Relaxed surfaces of CdRhSn (F-43m)

Miller indices refer to the conventional cell with roughly a = 6.3 Å. A slab's termination, or an adsorbate's site, needn't be the most stable one. Unless it was free, the lattice is the bulk crystal's, which may come from another functional.

A (111) slab (3 Cd, 3 Rh and 3 Sn atoms), relaxed in r2SCAN with the first 5 atoms held:
9
Lattice="4.4492 0 0 -2.2246 3.8531 0 0 0 23.4619" pbc="T T F"
Sn 0 2.569 6.055
Rh 2.225 1.284 6.854
Cd 0 0 7.773
Sn 2.225 1.284 9.573
Rh 0 0 10.481
Cd 0 2.569 11.389
Sn 0 0 13.22
Rh 0 2.569 14.071
Cd 2.225 1.284 15.038

A (111) slab with H added as an adsorbate (9 Cd, 1 H, 9 Rh and 9 Sn atoms), relaxed in r2SCAN with the first 15 atoms held:
28
Lattice="0 7.7062 0 -6.6738 3.8531 0 0 0 23.4619" pbc="T T F"
Sn -4.449 2.569 6.055
Sn 0 2.569 6.055
Sn -2.225 6.422 6.055
Rh -2.225 1.284 6.854
Rh -4.449 5.137 6.854
Rh 0 5.137 6.854
Cd 0 0 7.773
Cd -2.225 3.853 7.773
Cd -4.449 7.706 7.773
Sn -2.225 1.284 9.573
Sn -4.449 5.137 9.573
Sn 0 5.137 9.573
Rh 0 0 10.481
Rh -2.225 3.853 10.481
Rh -4.449 7.706 10.481
Cd -4.449 2.568 11.359
Cd -6.673 6.421 11.402
Cd -2.224 6.422 11.359
Sn -6.672 3.852 13.201
Sn -2.242 3.863 13.208
Sn -4.448 7.706 13.201
Rh -4.446 2.567 14.033
Rh -2.221 6.42 14.033
Rh -0.021 2.581 14.154
Cd -4.453 5.139 15.023
Cd -6.672 9.01 15.051
Cd -2.241 8.979 15.051
H -6.35 6.235 15.726

A (111) slab with H added as an adsorbate (9 Cd, 1 H, 9 Rh and 9 Sn atoms), relaxed in r2SCAN with the first 15 atoms held:
28
Lattice="0 7.7062 0 -6.6738 3.8531 0 0 0 23.4619" pbc="T T F"
Cd -2.225 1.284 5.924
Cd -4.449 5.137 5.924
Cd 0 5.137 5.924
Rh -4.449 2.569 6.891
Rh 0 2.569 6.891
Rh -2.225 6.422 6.891
Sn 0 0 7.742
Sn -2.225 3.853 7.742
Sn -4.449 7.706 7.742
Cd -4.449 2.569 9.573
Cd 0 2.569 9.573
Cd -2.225 6.422 9.573
Rh 0 0 10.481
Rh -2.225 3.853 10.481
Rh -4.449 7.706 10.481
Sn -2.225 1.284 11.417
Sn -4.449 5.137 11.416
Sn 0 5.137 11.416
Cd -0.048 0.028 13.185
Cd -2.225 3.798 13.185
Cd -4.401 7.734 13.185
Rh -4.449 5.137 14.124
Rh 0 5.137 14.124
Rh -2.225 1.284 14.374
Sn -4.492 2.593 14.916
Sn -6.631 6.447 14.916
Sn -2.225 6.372 14.916
H -2.225 1.284 15.97

A (111) slab with S added as an adsorbate (9 Cd, 9 Rh, 1 S and 9 Sn atoms), relaxed in r2SCAN with the first 15 atoms held:
28
Lattice="0 7.7062 0 -6.6738 3.8531 0 0 0 23.4619" pbc="T T F"
Sn -4.449 2.569 6.055
Sn 0 2.569 6.055
Sn -2.225 6.422 6.055
Rh -2.225 1.284 6.854
Rh -4.449 5.137 6.854
Rh 0 5.137 6.854
Cd 0 0 7.773
Cd -2.225 3.853 7.773
Cd -4.449 7.706 7.773
Sn -2.225 1.284 9.573
Sn -4.449 5.137 9.573
Sn 0 5.137 9.573
Rh 0 0 10.481
Rh -2.225 3.853 10.481
Rh -4.449 7.706 10.481
Cd -4.449 2.569 11.363
Cd 0 2.567 11.405
Cd -2.225 6.423 11.363
Sn 0 0.015 13.197
Sn -2.241 3.862 13.221
Sn -4.433 7.715 13.221
Rh -4.407 2.546 14.038
Rh -2.267 6.4 14.038
Rh 0 2.661 14.119
Cd 0 5.253 15.108
Cd -4.425 5.079 15.209
Cd -2.249 8.932 15.209
S 0 1.966 16.331

A (111) slab with S added as an adsorbate (9 Cd, 9 Rh, 1 S and 9 Sn atoms), relaxed in r2SCAN with the first 15 atoms held:
28
Lattice="0 7.7062 0 -6.6738 3.8531 0 0 0 23.4619" pbc="T T F"
Sn -4.449 2.569 6.055
Sn 0 2.569 6.055
Sn -2.225 6.422 6.055
Rh -2.225 1.284 6.854
Rh -4.449 5.137 6.854
Rh 0 5.137 6.854
Cd 0 0 7.773
Cd -2.225 3.853 7.773
Cd -4.449 7.706 7.773
Sn -2.225 1.284 9.573
Sn -4.449 5.137 9.573
Sn 0 5.137 9.573
Rh 0 0 10.481
Rh -2.225 3.853 10.481
Rh -4.449 7.706 10.481
Cd 0 2.569 11.326
Cd -4.449 2.569 11.382
Cd -2.224 6.421 11.382
Sn -2.255 3.87 13.215
Sn -4.408 7.726 13.215
Sn -6.67 11.514 13.215
Rh -6.664 6.416 13.99
Rh -2.22 6.42 14.079
Rh -4.446 10.272 14.079
Cd -2.208 1.291 15.223
Cd -4.456 5.141 15.219
Cd -6.671 8.973 15.223
S -0.007 2.573 16.313

A (111) slab with S added as an adsorbate (9 Cd, 9 Rh, 1 S and 9 Sn atoms), relaxed in r2SCAN with the first 15 atoms held:
28
Lattice="0 7.7062 0 -6.6738 3.8531 0 0 0 23.4619" pbc="T T F"
Cd -2.225 1.284 5.924
Cd -4.449 5.137 5.924
Cd 0 5.137 5.924
Rh -4.449 2.569 6.891
Rh 0 2.569 6.891
Rh -2.225 6.422 6.891
Sn 0 0 7.742
Sn -2.225 3.853 7.742
Sn -4.449 7.706 7.742
Cd -4.449 2.569 9.573
Cd 0 2.569 9.573
Cd -2.225 6.422 9.573
Rh 0 0 10.481
Rh -2.225 3.853 10.481
Rh -4.449 7.706 10.481
Sn -4.449 5.137 11.308
Sn -2.225 1.284 11.44
Sn 0 5.137 11.44
Cd -2.194 3.835 13.198
Cd -4.449 7.742 13.198
Cd -0.031 7.688 13.198
Rh -4.449 5.137 13.935
Rh -2.225 1.284 14.21
Rh 0 5.137 14.21
Sn -4.449 2.612 15.039
Sn -6.637 6.4 15.039
Sn -2.262 6.4 15.039
S -4.449 5.137 16.324
